Relaxed structures from a DFT study of these cases:
- an O vacancy with added 2 F near the interface of monoclinic HfO2(001) on amorphous SiO2
- an O vacancy near the interface of monoclinic HfO2(001) on amorphous SiO2

They can include metastable forms and reference structures, such as a clean host or a free molecule. Learned potentials proposed many of the starting structures, and made any amorphous part.

A periodic cell (F2Hf50O177Si39), relaxed in r2SCAN:
268
Lattice="11.4649 0 0 0.1224 11.5557 0 0 0 26.6217" pbc="T T T"
O 0.543 4.121 0.043
O 10.494 1.89 0.105
O 2.889 8.679 0.097
O 7.94 8.868 0.107
O 3.446 11.359 0.07
O 1.19 6.761 0.216
O 6.163 4.196 0.289
O 2.787 2.331 0.5
O 9.633 5.332 0.509
O 0.588 9.341 0.514
O 7.446 0.284 0.636
Hf 5.674 11.436 0.68
O 5.474 7.028 0.754
Hf 3.561 6.809 0.943
Hf 9.999 9.043 0.977
Hf 0.787 2.262 1.212
Hf 7.765 4.517 1.238
Hf 9.13 0.812 1.403
Hf 4.732 3.224 1.364
Hf 2.413 10.134 1.545
Hf 0.136 5.61 1.577
O 3.613 4.926 1.736
Hf 6.832 8.015 1.675
O 1.191 0.34 1.763
O 8.309 2.711 1.801
O 5.854 9.748 1.874
O 10.635 7.381 2.001
O 5.477 1.478 2.343
O 10.14 10.711 2.412
O 0.917 3.8 2.534
O 7.76 6.188 2.469
O 3.297 8.376 2.564
O 10.819 1.774 2.73
O 8.621 8.693 2.72
O 6.297 4.049 2.811
O 1.677 6.295 2.822
O 3.872 10.996 2.755
O 3.552 2.88 3.215
O 10.334 5.141 3.226
O 8.159 0.585 3.297
O 1.264 9.764 3.276
O 5.901 7.605 3.498
Hf 0.214 0.026 3.646
Hf 7.151 2.322 3.675
Hf 2.627 4.642 3.687
Hf 9.5 6.992 3.71
Hf 4.841 9.37 3.736
Hf 3.985 1.08 4.008
Hf 10.867 3.376 4.144
Hf 1.783 7.953 4.126
Hf 8.678 10.32 4.098
Hf 6.33 5.708 4.169
O 1.946 0.815 4.383
O 6.661 10.058 4.436
O 8.862 3.08 4.481
O 4.331 5.417 4.459
O 11.238 7.575 4.561
O 5.876 1.329 5.016
O 10.564 10.564 5.05
O 1.321 3.654 5.089
O 8.238 5.942 5.129
O 3.661 8.264 5.153
O 11.154 1.482 5.319
O 4.374 10.74 5.332
O 6.61 3.797 5.37
O 2.075 6.096 5.413
O 8.958 8.398 5.372
O 3.604 2.058 5.886
O 1.376 8.972 5.931
O 8.292 11.275 5.947
O 10.511 4.387 5.966
O 5.971 6.587 6.057
Hf 1.602 1.749 6.258
Hf 8.49 4.064 6.34
Hf 10.86 8.63 6.34
Hf 6.285 10.959 6.283
Hf 3.94 6.368 6.37
Hf 9.917 0.425 6.701
Hf 5.328 2.76 6.692
Hf 3.123 9.663 6.738
Hf 0.791 5.079 6.78
Hf 7.715 7.346 6.796
O 2.133 11.448 7.01
O 8.933 2.216 7.065
O 4.37 4.538 7.117
O 6.709 9.108 7.068
O 11.33 6.869 7.238
O 6.228 1.057 7.631
O 10.895 10.279 7.649
O 1.67 3.358 7.695
O 8.605 5.639 7.809
O 4.019 7.96 7.756
O 0.11 1.312 7.915
O 4.801 10.525 7.914
O 7.013 3.642 7.981
O 2.469 5.921 8.046
O 9.364 8.192 8.033
O 4.297 2.442 8.515
O 2.047 9.317 8.533
O 8.884 0.111 8.552
O 11.192 4.724 8.617
O 6.687 7.028 8.689
Hf 7.894 1.88 8.869
Hf 5.667 8.802 8.929
Hf 1.104 11.129 8.852
Hf 3.352 4.215 8.965
Hf 10.249 6.511 9.069
Hf 4.735 0.611 9.268
Hf 0.207 2.899 9.327
Hf 7.109 5.195 9.449
Hf 9.387 9.828 9.355
Hf 2.531 7.562 9.462
O 2.729 0.282 9.607
O 9.64 2.607 9.707
O 7.404 9.534 9.671
O 5.112 4.893 9.846
O 0.563 7.053 9.919
O 6.634 0.836 10.21
O 11.307 10.081 10.201
O 2.039 3.186 10.282
O 4.46 7.737 10.381
O 0.47 0.964 10.498
O 7.365 3.28 10.533
O 8.974 5.394 10.511
O 5.132 10.226 10.503
O 2.851 5.609 10.67
O 9.718 7.89 10.723
O 4.349 1.617 11.035
O 2.121 8.727 11.169
O 8.987 10.872 11.175
O 11.264 3.92 11.252
Hf 2.345 1.191 11.48
Hf 9.261 3.556 11.476
O 6.726 6.107 11.519
Hf 7.02 10.438 11.571
Hf 4.716 5.891 11.657
Hf 0.182 8.094 11.728
Hf 6.162 2.139 11.842
Hf 10.826 11.329 11.796
Hf 1.589 4.545 12.031
Hf 3.914 9.444 11.962
F 9.808 1.65 12.095
Hf 8.385 7.045 12.31
O 3.035 11.12 12.285
O 7.562 8.752 12.373
O 5.072 3.88 12.517
O 11.015 9.619 12.748
O 6.781 0.501 12.824
O 2.59 2.858 12.77
O 1.439 6.822 12.768
O 7.755 2.918 13.022
O 10.386 6.484 12.989
O 4.054 7.604 12.966
O 0.68 0.547 13.098
O 5.441 10.286 13.156
O 3.315 5.323 13.291
Si 4.012 3.111 13.542
O 4.834 1.668 13.568
Si 2.79 6.819 13.661
O 9.558 4.153 13.791
O 0.65 4.556 13.757
Si 5.512 0.154 14.086
Si 10.746 5.288 14.088
O 1.797 9.748 14.219
O 8.109 6.8 14.305
Si 8.645 2.884 14.376
Si 1.017 11.219 14.432
F 9.655 1.687 14.542
O 3.723 3.448 15.056
O 11.047 10.897 15.141
O 2.537 7.388 15.152
O 4.454 11.257 15.158
O 6.593 0.645 15.261
O 1.843 0.441 15.496
O 9.328 8.816 15.508
Si 1.917 8.835 15.578
O 10.734 5.491 15.68
Si 8.307 7.552 15.716
O 7.866 2.874 15.784
Si 10.59 9.649 16.075
O 0.424 8.662 16.156
Si 3.255 11.262 16.185
O 6.891 8.027 16.316
Si 6.79 1.758 16.401
Si 4.247 3.644 16.551
O 2.829 9.723 16.576
O 4.511 5.229 16.691
O 5.537 2.708 16.776
O 8.875 6.623 16.947
Si 10.251 5.827 17.186
O 3.492 0.509 17.533
O 4.62 7.793 17.49
O 10.221 10.237 17.523
O 3.09 3.162 17.567
Si 6.114 8.43 17.665
O 7.189 0.964 17.764
Si 4.119 6.291 17.848
O 6.279 10.031 17.765
O 11.391 6.743 17.865
O 2.531 6.241 18.093
O 10.083 4.573 18.226
Si 2.948 1.772 18.381
O 1.398 1.544 18.739
Si 6.972 11.194 18.664
Si 1.145 6.449 18.88
O 6.641 7.799 19.087
Si 9.988 10.562 19.079
O 4.941 5.788 19.15
O 8.385 10.701 19.318
O 10.623 0.363 19.505
O 3.889 1.87 19.684
Si 10.749 4.358 19.72
O 0.712 5.139 19.734
O 1.32 7.729 19.819
O 5.856 11.464 19.804
Si 0.3 1.419 19.917
Si 6.121 6.535 19.961
O 10.67 9.376 19.962
O 11.003 2.821 20.083
O 7.367 5.555 20.246
O 1.738 10.174 20.5
Si 4.751 0.885 20.63
Si 0.651 8.963 20.575
O 9.788 4.929 20.895
O 1.089 1.011 21.292
O 5.444 6.898 21.406
O 3.63 0.073 21.518
O 5.796 1.788 21.459
Si 8.305 5.093 21.484
Si 2.162 11.278 21.623
O 5.19 4.271 21.927
O 7.714 3.675 22.073
O 0.461 8.55 22.128
Si 6.216 3.075 22.314
Si 5.022 5.78 22.503
O 8.288 6.264 22.632
O 3.542 5.905 23.084
O 1.748 10.633 23.077
Si 0.75 9.384 23.471
O 6.047 2.542 23.849
O 6 5.897 23.79
Si 7.399 6.657 23.946
O 10.806 9.88 24.056
O 7.122 8.216 24.237
O 10.098 0.764 24.348
O 1.722 4.731 24.349
O 11.248 3.032 24.403
Si 3.233 5.235 24.537
O 8.279 10.46 24.517
O 3.526 1.482 24.566
O 1.351 8.413 24.611
O 10.726 5.547 24.749
Si 9.795 10.832 24.843
Si 4.811 2.48 24.871
O 4.149 3.944 24.915
Si 0.348 4.405 25.054
Si 11.089 1.667 25.203
O 8.152 6.061 25.257
Si 7.271 9.447 25.294
O 1.123 1.11 25.661
O 3.464 6.276 25.694
O 5.936 10.227 25.715
Si 9.683 6.248 25.758
Si 2.762 1.132 25.956
O 10.14 7.755 26.007
Si 1.39 8.243 26.206
O 5.226 1.868 26.339
O 9.959 10.829 26.462

A periodic cell (F2Hf50O177Si39, charge -2), relaxed in r2SCAN:
268
Lattice="11.4649 0 0 0.1224 11.5557 0 0 0 26.6217" pbc="T T T"
O 0.54 4.094 0.047
O 10.502 1.848 0.098
O 2.882 8.658 0.091
O 7.943 8.838 0.096
O 3.461 11.335 0.071
O 1.175 6.744 0.197
O 6.19 4.18 0.288
O 2.793 2.311 0.507
O 9.651 5.314 0.501
O 0.592 9.329 0.517
O 7.457 0.252 0.636
Hf 5.68 11.413 0.712
O 5.452 7.023 0.771
Hf 3.539 6.794 0.979
Hf 10.001 9.03 0.982
Hf 0.792 2.246 1.22
Hf 7.788 4.499 1.244
Hf 9.136 0.794 1.409
Hf 4.762 3.21 1.387
Hf 0.15 5.597 1.584
Hf 2.428 10.118 1.553
O 3.634 4.9 1.73
Hf 6.839 7.988 1.678
O 1.208 0.328 1.756
O 8.332 2.693 1.792
O 5.882 9.732 1.88
O 10.645 7.366 1.984
O 5.503 1.458 2.353
O 10.156 10.698 2.395
O 0.941 3.788 2.533
O 7.774 6.176 2.453
O 3.32 8.376 2.562
O 10.834 1.762 2.726
O 8.634 8.685 2.711
O 3.903 10.992 2.742
O 6.321 4.031 2.81
O 1.722 6.295 2.786
O 3.591 2.878 3.228
O 10.359 5.137 3.22
O 8.182 0.581 3.296
O 1.287 9.764 3.273
O 5.929 7.603 3.502
Hf 0.24 0.028 3.659
Hf 7.177 2.316 3.698
Hf 2.652 4.637 3.696
Hf 9.521 6.994 3.715
Hf 4.873 9.373 3.75
Hf 4.009 1.072 4.033
Hf 1.81 7.951 4.137
Hf 8.697 10.313 4.111
Hf 10.892 3.37 4.159
Hf 6.353 5.7 4.18
O 1.972 0.82 4.374
O 4.354 5.417 4.446
O 6.683 10.069 4.434
O 8.887 3.077 4.473
O 11.263 7.584 4.535
O 5.909 1.332 5.029
O 10.589 10.574 5.037
O 1.353 3.657 5.081
O 8.262 5.949 5.102
O 3.693 8.271 5.149
O 11.185 1.492 5.313
O 4.403 10.753 5.324
O 6.639 3.8 5.371
O 2.102 6.102 5.388
O 8.986 8.408 5.351
O 3.638 2.051 5.898
O 1.406 8.975 5.917
O 8.319 11.277 5.946
O 10.539 4.389 5.951
O 5.994 6.583 6.047
Hf 1.627 1.762 6.283
Hf 10.885 8.642 6.343
Hf 6.308 10.976 6.309
Hf 8.515 4.069 6.356
Hf 3.962 6.372 6.38
Hf 9.941 0.441 6.724
Hf 5.363 2.763 6.729
Hf 0.818 5.085 6.791
Hf 7.736 7.356 6.796
Hf 3.155 9.673 6.751
O 6.721 9.115 7.042
O 2.162 11.455 6.991
O 8.972 2.236 7.071
O 4.402 4.545 7.106
O 11.356 6.879 7.199
O 10.93 10.286 7.633
O 6.264 1.058 7.655
O 1.703 3.367 7.682
O 4.05 7.965 7.748
O 8.627 5.66 7.75
O 0.144 1.316 7.909
O 4.826 10.543 7.912
O 7.053 3.646 7.989
O 2.493 5.931 8.021
O 9.386 8.214 8.002
O 8.923 0.134 8.544
O 4.348 2.466 8.534
O 2.075 9.33 8.508
O 11.225 4.747 8.595
O 6.726 7.056 8.672
Hf 7.955 1.916 8.934
Hf 5.702 8.824 8.934
Hf 1.154 11.155 8.859
Hf 3.38 4.231 8.981
Hf 10.267 6.533 9.067
Hf 4.798 0.643 9.327
Hf 0.201 2.927 9.369
Hf 9.415 9.844 9.36
Hf 7.156 5.216 9.468
Hf 2.549 7.572 9.474
O 2.779 0.32 9.586
O 7.426 9.604 9.624
O 9.674 2.579 9.748
O 5.139 4.913 9.846
O 0.579 7.098 9.894
O 11.334 10.141 10.18
O 6.701 0.885 10.274
O 2.087 3.203 10.268
O 9.019 5.444 10.386
O 4.492 7.769 10.374
O 0.53 1.004 10.486
O 5.176 10.265 10.491
O 7.401 3.336 10.564
O 2.89 5.623 10.638
O 9.75 7.966 10.677
O 4.405 1.63 11.08
O 2.157 8.797 11.11
O 11.31 3.886 11.228
O 9.011 10.92 11.161
Hf 2.403 1.228 11.487
O 6.759 6.107 11.495
Hf 9.238 3.595 11.648
Hf 7.053 10.468 11.586
Hf 4.765 5.885 11.667
Hf 0.184 8.239 11.701
Hf 10.844 11.462 11.767
Hf 3.946 9.444 11.921
Hf 6.281 2.191 11.978
Hf 1.591 4.584 12.023
F 9.839 1.703 12.249
O 3.033 11.113 12.233
Hf 8.473 7.041 12.323
O 7.531 8.729 12.251
O 5.078 3.903 12.546
O 1.508 6.847 12.567
O 11.068 9.797 12.715
O 2.595 2.89 12.796
O 6.762 0.472 12.926
O 9.371 5.066 13.014
O 4.06 7.62 12.961
O 0.708 0.654 13.108
O 7.802 2.988 13.093
O 10.551 7.118 13.137
O 5.425 10.232 13.14
O 3.299 5.341 13.303
O 4.884 1.704 13.638
Si 4.023 3.127 13.568
O 0.489 4.775 13.624
Si 2.757 6.846 13.588
Si 10.636 5.631 13.902
Si 5.408 0.073 14.087
O 1.678 9.834 14.211
O 8.101 7.025 14.298
Si 0.901 11.303 14.437
F 9.848 3.092 14.573
Si 8.233 3.437 14.833
O 4.126 11.267 14.921
O 3.705 3.471 15.081
O 2.361 7.413 15.053
O 10.885 11.03 15.081
O 6.319 0.18 15.444
O 10.553 5.627 15.517
Si 1.762 8.857 15.514
O 1.647 0.426 15.638
O 9.118 9.062 15.595
Si 8.236 7.691 15.735
O 8.026 2.056 15.792
O 0.257 8.758 16.087
Si 10.463 9.805 16.056
Si 3.122 11.206 16.132
O 6.769 7.998 16.335
Si 6.74 1.38 16.433
O 2.736 9.655 16.536
Si 4.324 3.502 16.555
O 5.579 2.515 16.669
O 4.62 5.07 16.814
O 8.892 6.828 16.978
Si 10.202 5.9 17.061
O 3.509 0.375 17.483
O 10.238 10.384 17.544
O 3.159 3.019 17.579
O 4.542 7.648 17.559
O 11.446 6.717 17.713
Si 6.025 8.299 17.715
O 7.009 0.757 17.918
Si 4.093 6.129 17.905
O 6.136 9.879 17.948
O 10.029 4.655 18.141
O 2.501 6.063 18.067
Si 2.973 1.62 18.357
O 1.418 1.397 18.735
Si 1.123 6.43 18.8
Si 6.894 11.004 18.822
O 6.613 7.626 19.094
Si 9.965 10.546 19.11
O 4.826 5.687 19.284
O 8.361 10.543 19.393
O 10.554 0.349 19.623
Si 10.691 4.37 19.617
O 3.912 1.681 19.667
O 0.615 5.202 19.726
O 1.354 7.741 19.703
Si 0.285 1.397 19.887
O 11.03 2.83 19.916
O 10.695 9.337 19.929
Si 6.067 6.416 20.006
O 5.856 11.258 20.047
O 7.292 5.409 20.275
Si 0.682 8.936 20.525
O 1.735 10.18 20.504
Si 4.736 0.776 20.711
O 9.735 4.836 20.849
O 1.062 1.034 21.292
O 5.759 1.751 21.49
Si 8.278 5.004 21.487
O 5.461 6.85 21.464
O 3.58 0.059 21.633
Si 2.107 11.287 21.645
O 5.191 4.227 21.998
O 7.716 3.593 22.118
O 0.509 8.49 22.08
Si 6.209 3.017 22.352
Si 5.027 5.741 22.561
O 8.27 6.198 22.618
O 3.542 5.877 23.123
O 1.653 10.632 23.08
Si 0.706 9.336 23.438
O 6.005 5.873 23.845
O 6.061 2.484 23.886
Si 7.41 6.63 23.945
O 10.727 9.792 23.979
O 7.142 8.196 24.225
O 10.139 0.705 24.326
O 11.235 2.998 24.411
O 1.734 4.663 24.362
O 8.254 10.46 24.514
O 3.537 1.461 24.584
Si 3.232 5.197 24.573
O 1.323 8.407 24.604
O 10.745 5.526 24.743
Si 9.788 10.784 24.816
Si 4.822 2.45 24.902
O 4.17 3.919 24.934
Si 0.347 4.367 25.061
Si 11.1 1.622 25.202
O 8.18 6.044 25.247
Si 7.266 9.427 25.296
O 1.137 1.082 25.654
O 3.449 6.241 25.725
O 5.93 10.199 25.727
Si 9.707 6.236 25.756
Si 2.77 1.11 25.973
O 10.154 7.745 25.994
Si 1.381 8.231 26.203
O 5.235 1.846 26.366
O 9.97 10.785 26.429

A periodic cell (F2Hf50O177Si39), relaxed in HSE06:
268
Lattice="11.4649 0 0 0.1224 11.5557 0 0 0 26.6217" pbc="T T T"
O 0.542 4.122 0.047
O 10.502 1.887 0.111
O 2.889 8.68 0.1
O 7.946 8.867 0.101
O 3.453 11.363 0.078
O 1.2 6.766 0.226
O 6.171 4.185 0.301
O 2.792 2.334 0.505
O 9.627 5.331 0.506
O 0.592 9.339 0.515
O 7.453 0.293 0.634
Hf 5.689 11.438 0.67
O 5.473 7.036 0.756
Hf 3.562 6.812 0.941
Hf 10.005 9.042 0.975
Hf 0.794 2.262 1.215
Hf 7.766 4.514 1.25
Hf 9.133 0.815 1.409
Hf 4.734 3.225 1.373
Hf 0.134 5.615 1.58
Hf 2.414 10.135 1.55
O 3.622 4.933 1.748
Hf 6.831 8.021 1.673
O 1.198 0.343 1.771
O 8.314 2.711 1.812
O 5.855 9.754 1.874
O 10.634 7.38 2.006
O 5.474 1.48 2.345
O 10.137 10.713 2.412
O 0.913 3.804 2.536
O 7.756 6.191 2.471
O 3.292 8.379 2.566
O 10.829 1.772 2.73
O 8.625 8.692 2.716
O 6.307 4.046 2.818
O 1.676 6.292 2.825
O 3.87 10.99 2.766
O 3.552 2.88 3.213
O 10.332 5.141 3.222
O 8.161 0.584 3.294
O 1.264 9.765 3.273
O 5.9 7.606 3.489
Hf 0.217 0.024 3.646
Hf 7.155 2.318 3.677
Hf 2.63 4.642 3.685
Hf 9.5 6.99 3.709
Hf 4.841 9.368 3.734
Hf 3.982 1.08 4.011
Hf 10.866 3.376 4.146
Hf 1.779 7.952 4.127
Hf 8.676 10.318 4.098
Hf 6.327 5.711 4.172
O 1.946 0.817 4.389
O 6.662 10.056 4.439
O 8.863 3.079 4.487
O 4.332 5.414 4.467
O 11.236 7.577 4.564
O 5.871 1.333 5.017
O 10.559 10.569 5.048
O 1.316 3.658 5.09
O 8.233 5.947 5.13
O 3.655 8.268 5.153
O 11.159 1.483 5.317
O 4.382 10.737 5.333
O 6.616 3.796 5.372
O 2.079 6.095 5.41
O 8.963 8.397 5.369
O 3.605 2.062 5.882
O 1.376 8.974 5.927
O 8.292 11.28 5.939
O 10.511 4.392 5.958
O 5.971 6.596 6.05
Hf 1.605 1.753 6.256
Hf 8.493 4.067 6.337
Hf 10.863 8.634 6.337
Hf 6.288 10.963 6.279
Hf 3.942 6.371 6.366
Hf 9.916 0.43 6.7
Hf 5.327 2.766 6.693
Hf 3.122 9.668 6.737
Hf 0.79 5.084 6.779
Hf 7.714 7.352 6.797
O 2.133 11.451 7.009
O 8.934 2.22 7.068
O 4.373 4.543 7.121
O 6.713 9.114 7.072
O 11.328 6.871 7.238
O 6.223 1.062 7.63
O 10.89 10.285 7.645
O 1.667 3.364 7.695
O 8.599 5.646 7.807
O 4.015 7.965 7.754
O 0.114 1.313 7.911
O 4.806 10.526 7.91
O 7.019 3.643 7.98
O 2.473 5.921 8.039
O 9.368 8.194 8.03
O 8.879 0.112 8.542
O 4.299 2.446 8.509
O 2.049 9.322 8.528
O 11.189 4.725 8.605
O 6.685 7.03 8.681
Hf 1.105 11.131 8.846
Hf 7.894 1.881 8.865
Hf 5.668 8.804 8.923
Hf 3.353 4.216 8.959
Hf 10.248 6.509 9.062
Hf 4.733 0.613 9.264
Hf 0.203 2.901 9.325
Hf 7.107 5.198 9.448
Hf 9.382 9.832 9.351
Hf 2.526 7.562 9.456
O 2.73 0.293 9.6
O 9.639 2.605 9.707
O 7.402 9.536 9.675
O 5.112 4.897 9.848
O 0.561 7.054 9.914
O 6.628 0.847 10.21
O 11.299 10.092 10.19
O 2.032 3.195 10.28
O 4.454 7.745 10.377
O 0.479 0.966 10.495
O 7.369 3.283 10.53
O 8.967 5.395 10.505
O 5.136 10.228 10.497
O 2.855 5.61 10.659
O 9.723 7.886 10.721
O 4.348 1.623 11.027
O 11.261 3.927 11.236
O 2.117 8.721 11.159
O 8.987 10.879 11.166
Hf 2.353 1.197 11.472
Hf 9.263 3.557 11.468
O 6.725 6.119 11.516
Hf 4.715 5.899 11.647
Hf 7.021 10.445 11.568
Hf 0.18 8.097 11.718
Hf 6.157 2.148 11.841
Hf 10.828 11.333 11.789
Hf 1.584 4.551 12.022
Hf 3.911 9.445 11.95
F 9.821 1.657 12.096
Hf 8.381 7.058 12.317
O 3.019 11.111 12.261
O 7.562 8.761 12.371
O 5.073 3.889 12.515
O 1.433 6.806 12.746
O 11.016 9.623 12.732
O 6.761 0.506 12.821
O 2.59 2.868 12.764
O 7.767 2.903 13.012
O 10.378 6.491 12.999
O 4.039 7.604 12.957
O 0.674 0.539 13.1
O 5.429 10.292 13.145
O 3.31 5.323 13.279
Si 4.009 3.128 13.535
O 4.828 1.682 13.556
Si 2.779 6.817 13.646
O 0.631 4.551 13.739
O 9.534 4.173 13.786
Si 5.496 0.162 14.071
Si 10.738 5.287 14.085
O 1.775 9.745 14.217
O 8.107 6.821 14.312
Si 8.646 2.889 14.371
Si 0.993 11.209 14.431
F 9.684 1.724 14.555
O 3.739 3.465 15.051
O 2.512 7.386 15.131
O 11.022 10.889 15.136
O 4.424 11.277 15.13
O 6.568 0.637 15.256
O 1.811 0.421 15.506
O 9.324 8.816 15.549
Si 1.907 8.834 15.57
O 10.74 5.47 15.678
Si 8.31 7.546 15.733
O 7.853 2.858 15.768
Si 10.587 9.655 16.093
O 0.424 8.676 16.172
Si 3.239 11.254 16.17
O 6.897 8.008 16.345
Si 6.78 1.748 16.393
Si 4.249 3.638 16.553
O 2.843 9.709 16.553
O 4.507 5.219 16.715
O 5.538 2.704 16.776
O 8.887 6.601 16.944
Si 10.263 5.808 17.182
O 3.476 0.492 17.52
O 4.626 7.779 17.512
O 10.239 10.258 17.537
O 3.088 3.139 17.554
Si 6.117 8.416 17.688
O 7.184 0.95 17.75
O 6.285 10.014 17.786
Si 4.122 6.28 17.87
O 11.407 6.72 17.853
O 2.538 6.233 18.123
O 10.095 4.561 18.229
Si 2.943 1.754 18.371
O 1.397 1.535 18.741
Si 6.976 11.19 18.665
Si 1.144 6.444 18.889
O 6.643 7.788 19.106
Si 9.993 10.573 19.09
O 4.945 5.777 19.167
O 8.391 10.71 19.318
O 10.621 0.372 19.525
O 3.887 1.849 19.67
Si 10.751 4.353 19.726
O 0.704 5.146 19.752
O 1.301 7.729 19.819
O 5.869 11.467 19.809
Si 0.308 1.418 19.925
Si 6.121 6.526 19.976
O 10.669 9.387 19.973
O 11.022 2.822 20.093
O 7.361 5.542 20.255
O 1.741 10.164 20.504
Si 4.752 0.879 20.625
Si 0.646 8.963 20.581
O 9.779 4.912 20.893
O 1.102 1.002 21.292
O 5.441 6.895 21.413
O 3.636 0.062 21.512
O 5.783 1.794 21.454
Si 8.301 5.08 21.487
Si 2.17 11.268 21.621
O 5.196 4.273 21.944
O 7.71 3.665 22.078
O 0.459 8.549 22.132
Si 6.212 3.07 22.318
Si 5.024 5.782 22.513
O 8.288 6.256 22.626
O 3.543 5.902 23.09
O 1.758 10.623 23.073
Si 0.756 9.383 23.472
O 6.041 2.528 23.847
O 6.003 5.915 23.793
Si 7.406 6.663 23.938
O 10.817 9.888 24.056
O 7.139 8.223 24.228
O 10.11 0.765 24.357
O 11.252 3.03 24.411
O 1.726 4.722 24.354
Si 3.234 5.228 24.539
O 8.292 10.46 24.512
O 3.525 1.481 24.573
O 1.352 8.417 24.616
O 10.733 5.543 24.754
Si 9.804 10.834 24.843
Si 4.809 2.476 24.871
O 4.153 3.94 24.909
Si 0.352 4.402 25.059
Si 11.097 1.668 25.212
O 8.164 6.068 25.244
Si 7.284 9.449 25.289
O 1.131 1.123 25.678
O 3.462 6.263 25.699
O 5.952 10.228 25.71
Si 9.687 6.245 25.757
Si 2.773 1.137 25.968
O 10.149 7.746 26.016
Si 1.392 8.243 26.209
O 5.218 1.868 26.34
O 9.961 10.825 26.461
